Relaxed structures: Mn6Ge2P

One point defect at a time was put into Mn6Ge2P: Ge vacancy; Mn-on-Ge antisite. The perfect cell has 27 atoms. Its lattice was held, and the atoms relaxed.

Mn6Ge2P (P-62m), spin-polarized, relaxed in r2SCAN:
{"group": "P-62m", "cell": {"a": 6.392, "c": 3.394}, "sites": [["Ge", "2d", "1/3", "2/3", 0.5], ["Mn", "3f", 0, 0.6063, 0], ["Mn", "3g", 0, 0.2462, 0.5], ["P", "1a", 0, 0, 0]]}

A neutral Ge vacancy in Mn6Ge2P (P-62m), 27-atom cell, spin-polarized, relaxed in r2SCAN:
{"group": "R3", "cell": {"a": 11.071, "c": 10.182}, "sites": [["Ge", "3a", 0, 0, 0.3306], ["Ge", "3a", 0, 0, 0.6728], ["Ge", "9b", 0.0018, 0.3334, 0], ["Mn", "9b", 0.0702, 0.2028, 0.1689], ["Mn", "9b", 0.0708, 0.2021, 0.501], ["Mn", "9b", 0.0722, 0.207, 0.8298], ["Mn", "9b", 0.1628, 0.7483, 0.9997], ["Mn", "9b", 0.1629, 0.747, 0.3354], ["Mn", "9b", 0.1708, 0.7449, 0.6643], ["P", "9b", 0.001, 0.6689, 0.1665]]}

A neutral Ge vacancy in Mn6Ge2P (P-62m), 27-atom cell, spin-polarized, relaxed in PBEsol (doubtful):
{"group": "R3", "cell": {"a": 10.942, "c": 9.294}, "sites": [["Ge", "3a", 0, 0, 0.3246], ["Ge", "3a", 0, 0, 0.6651], ["Ge", "9b", 0.0031, 0.3362, 0.3325], ["Mn", "9b", 0.0667, 0.1789, 0.8547], ["Mn", "9b", 0.0703, 0.1984, 0.496], ["Mn", "9b", 0.0716, 0.1962, 0.1557], ["Mn", "9b", 0.1643, 0.7528, 0.9941], ["Mn", "9b", 0.1669, 0.7491, 0.3302], ["Mn", "9b", 0.1674, 0.7477, 0.6739], ["P", "9b", 0.0013, 0.6605, 0.1665]]}

A neutral Mn-on-Ge antisite in Mn6Ge2P (P-62m), 27-atom cell, spin-polarized, relaxed in r2SCAN:
{"group": "R3", "cell": {"a": 11.071, "c": 10.182}, "sites": [["Ge", "3a", 0, 0, 0.3163], ["Ge", "3a", 0, 0, 0.6791], ["Ge", "9b", 0.0015, 0.3337, 0.3336], ["Mn", "3a", 0, 0, 0.0051], ["Mn", "9b", 0.0674, 0.1956, 0.4989], ["Mn", "9b", 0.07, 0.2066, 0.836], ["Mn", "9b", 0.0728, 0.2126, 0.1658], ["Mn", "9b", 0.1613, 0.7541, 0.6668], ["Mn", "9b", 0.1639, 0.7482, 0.9966], ["Mn", "9b", 0.1656, 0.7499, 0.3358], ["P", "9b", 0.0037, 0.6668, 0.1663]]}

A neutral Mn-on-Ge antisite in Mn6Ge2P (P-62m), 27-atom cell, spin-polarized, relaxed in PBEsol (doubtful):
{"group": "R3", "cell": {"a": 10.942, "c": 9.294}, "sites": [["Ge", "3a", 0, 0, 0.3246], ["Ge", "3a", 0, 0, 0.6749], ["Ge", "9b", 0.0015, 0.3341, 0.3332], ["Mn", "3a", 0, 0, 0.9993], ["Mn", "9b", 0.0722, 0.1997, 0.4995], ["Mn", "9b", 0.0755, 0.2048, 0.8373], ["Mn", "9b", 0.0761, 0.2052, 0.1628], ["Mn", "9b", 0.1648, 0.7486, 0.0008], ["Mn", "9b", 0.1661, 0.7492, 0.3322], ["Mn", "9b", 0.1706, 0.7457, 0.6678], ["P", "9b", 0.0024, 0.6672, 0.5002]]}
